Relaxed crystal structures

CsLiAlF5 (Imma), relaxed in r2SCAN+rVV10:
{"group": "Imma", "cell": {"a": 6.564, "b": 7.031, "c": 9.856}, "sites": [["Cs", "4e", 0, 0.25, 0.6235], ["Li", "4c", 0.25, 0.25, 0.25], ["Al", "4a", 0, 0, 0], ["F", "4e", 0, 0.25, 0.9356], ["F", "16j", 0.1931, 0.0593, 0.1205]]}

Cs3LiF4 (R-3c), relaxed in r2SCAN+rVV10:
{"group": "R-3c", "cell": {"a": 8.385, "c": 17.738}, "sites": [["Cs", "18e", 0.5846, 0, 0.25], ["Li", "6a", 0, 0, 0.25], ["F", "18e", 0.212, 0, 0.25], ["F", "6b", 0, 0, 0]]}

Rb3LiF4 (R-3c), relaxed in r2SCAN+rVV10:
{"group": "R-3c", "cell": {"a": 7.969, "c": 16.489}, "sites": [["Rb", "18e", 0.5851, 0, 0.25], ["Li", "6a", 0, 0, 0.25], ["F", "18e", 0.2217, 0, 0.25], ["F", "6b", 0, 0, 0]]}

Rb3LiF4 (R-3c), relaxed in r2SCAN:
{"group": "R-3c", "cell": {"a": 8.026, "c": 16.677}, "sites": [["Rb", "18e", 0.5852, 0, 0.25], ["Li", "6a", 0, 0, 0.25], ["F", "18e", 0.2208, 0, 0.25], ["F", "6b", 0, 0, 0]]}

Rb3LiCl4 (R-3c), relaxed in r2SCAN+rVV10:
{"group": "R-3c", "cell": {"a": 9.462, "c": 19.224}, "sites": [["Rb", "18e", 0.5915, 0, 0.25], ["Li", "6a", 0, 0, 0.25], ["Cl", "18e", 0.2373, 0, 0.25], ["Cl", "6b", 0, 0, 0]]}

Rb3LiBr4 (R-3c), relaxed in r2SCAN+rVV10:
{"group": "R-3c", "cell": {"a": 9.941, "c": 20.106}, "sites": [["Rb", "18e", 0.5936, 0, 0.25], ["Li", "6a", 0, 0, 0.25], ["Br", "18e", 0.2416, 0, 0.25], ["Br", "6b", 0, 0, 0]]}

K3LiBr4 (R-3c), relaxed in r2SCAN+rVV10:
{"group": "R-3c", "cell": {"a": 9.646, "c": 19.186}, "sites": [["K", "18e", 0.5957, 0, 0.25], ["Li", "6a", 0, 0, 0.25], ["Br", "18e", 0.2476, 0, 0.25], ["Br", "6b", 0, 0, 0]]}

RbLiAlF5 (C2/c), relaxed in r2SCAN+rVV10:
{"group": "I2/a", "cell": {"a": 6.871, "b": 9.741, "c": 6.219, "beta": 81.57}, "sites": [["Rb", "4e", 0.25, 0.6379, 0], ["Li", "4d", 0.25, 0.25, 0.25], ["Al", "4a", 0, 0, 0], ["F", "4e", 0.25, 0.9319, 0], ["F", "8f", 0.0555, 0.1542, 0.1346], ["F", "8f", 0.0795, 0.082, 0.744]]}

CsLiGaF5 (C2/c), relaxed in r2SCAN+rVV10:
{"group": "I2/a", "cell": {"a": 7.159, "b": 10.017, "c": 6.604, "beta": 83.54}, "sites": [["Cs", "4e", 0.25, 0.6303, 0], ["Li", "4d", 0.25, 0.25, 0.25], ["Ga", "4a", 0, 0, 0], ["F", "4e", 0.25, 0.9259, 0], ["F", "8f", 0.0609, 0.1496, 0.1485], ["F", "8f", 0.0784, 0.0931, 0.7587]]}

Rb3LiBr4 (C2/m), relaxed in r2SCAN+rVV10:
{"group": "C2/m", "cell": {"a": 16.075, "b": 7.096, "c": 10.219, "beta": 104.55}, "sites": [["Rb", "4i", 0.0636, 0, 0.7272], ["Rb", "4i", 0.1931, 0, 0.1469], ["Rb", "4i", 0.3644, 0, 0.6021], ["Li", "4i", 0.4129, 0, 0.0498], ["Br", "4g", 0, 0.2386, 0], ["Br", "4i", 0.145, 0, 0.4464], ["Br", "4i", 0.2742, 0, 0.8738], ["Br", "4i", 0.411, 0, 0.2932]]}

Rb3LiBr4 (P4/nmm), relaxed in r2SCAN+rVV10:
{"group": "P4/nmm", "origin": 2, "cell": {"a": 4.932, "c": 23.302}, "sites": [["Rb", "2c", 0.25, 0.25, 0.8734], ["Rb", "2c", 0.25, 0.25, 0.2829], ["Rb", "2c", 0.25, 0.25, 0.5745], ["Li", "2c", 0.25, 0.25, 0.0347], ["Br", "2a", 0.75, 0.25, 0], ["Br", "2c", 0.25, 0.25, 0.1405], ["Br", "2c", 0.25, 0.25, 0.7224], ["Br", "2c", 0.25, 0.25, 0.4282]]}

Rb3LiBr4 (Pmmn), relaxed in r2SCAN+rVV10:
{"group": "Pmmn", "origin": 2, "cell": {"a": 5.142, "b": 4.654, "c": 23.564}, "sites": [["Rb", "2a", 0.25, 0.25, 0.8664], ["Rb", "2a", 0.25, 0.25, 0.2844], ["Rb", "2a", 0.25, 0.25, 0.5732], ["Li", "2a", 0.25, 0.25, 0.0351], ["Br", "2b", 0.75, 0.25, 0.0187], ["Br", "2a", 0.25, 0.25, 0.1424], ["Br", "2a", 0.25, 0.25, 0.7189], ["Br", "2a", 0.25, 0.25, 0.4285]]}
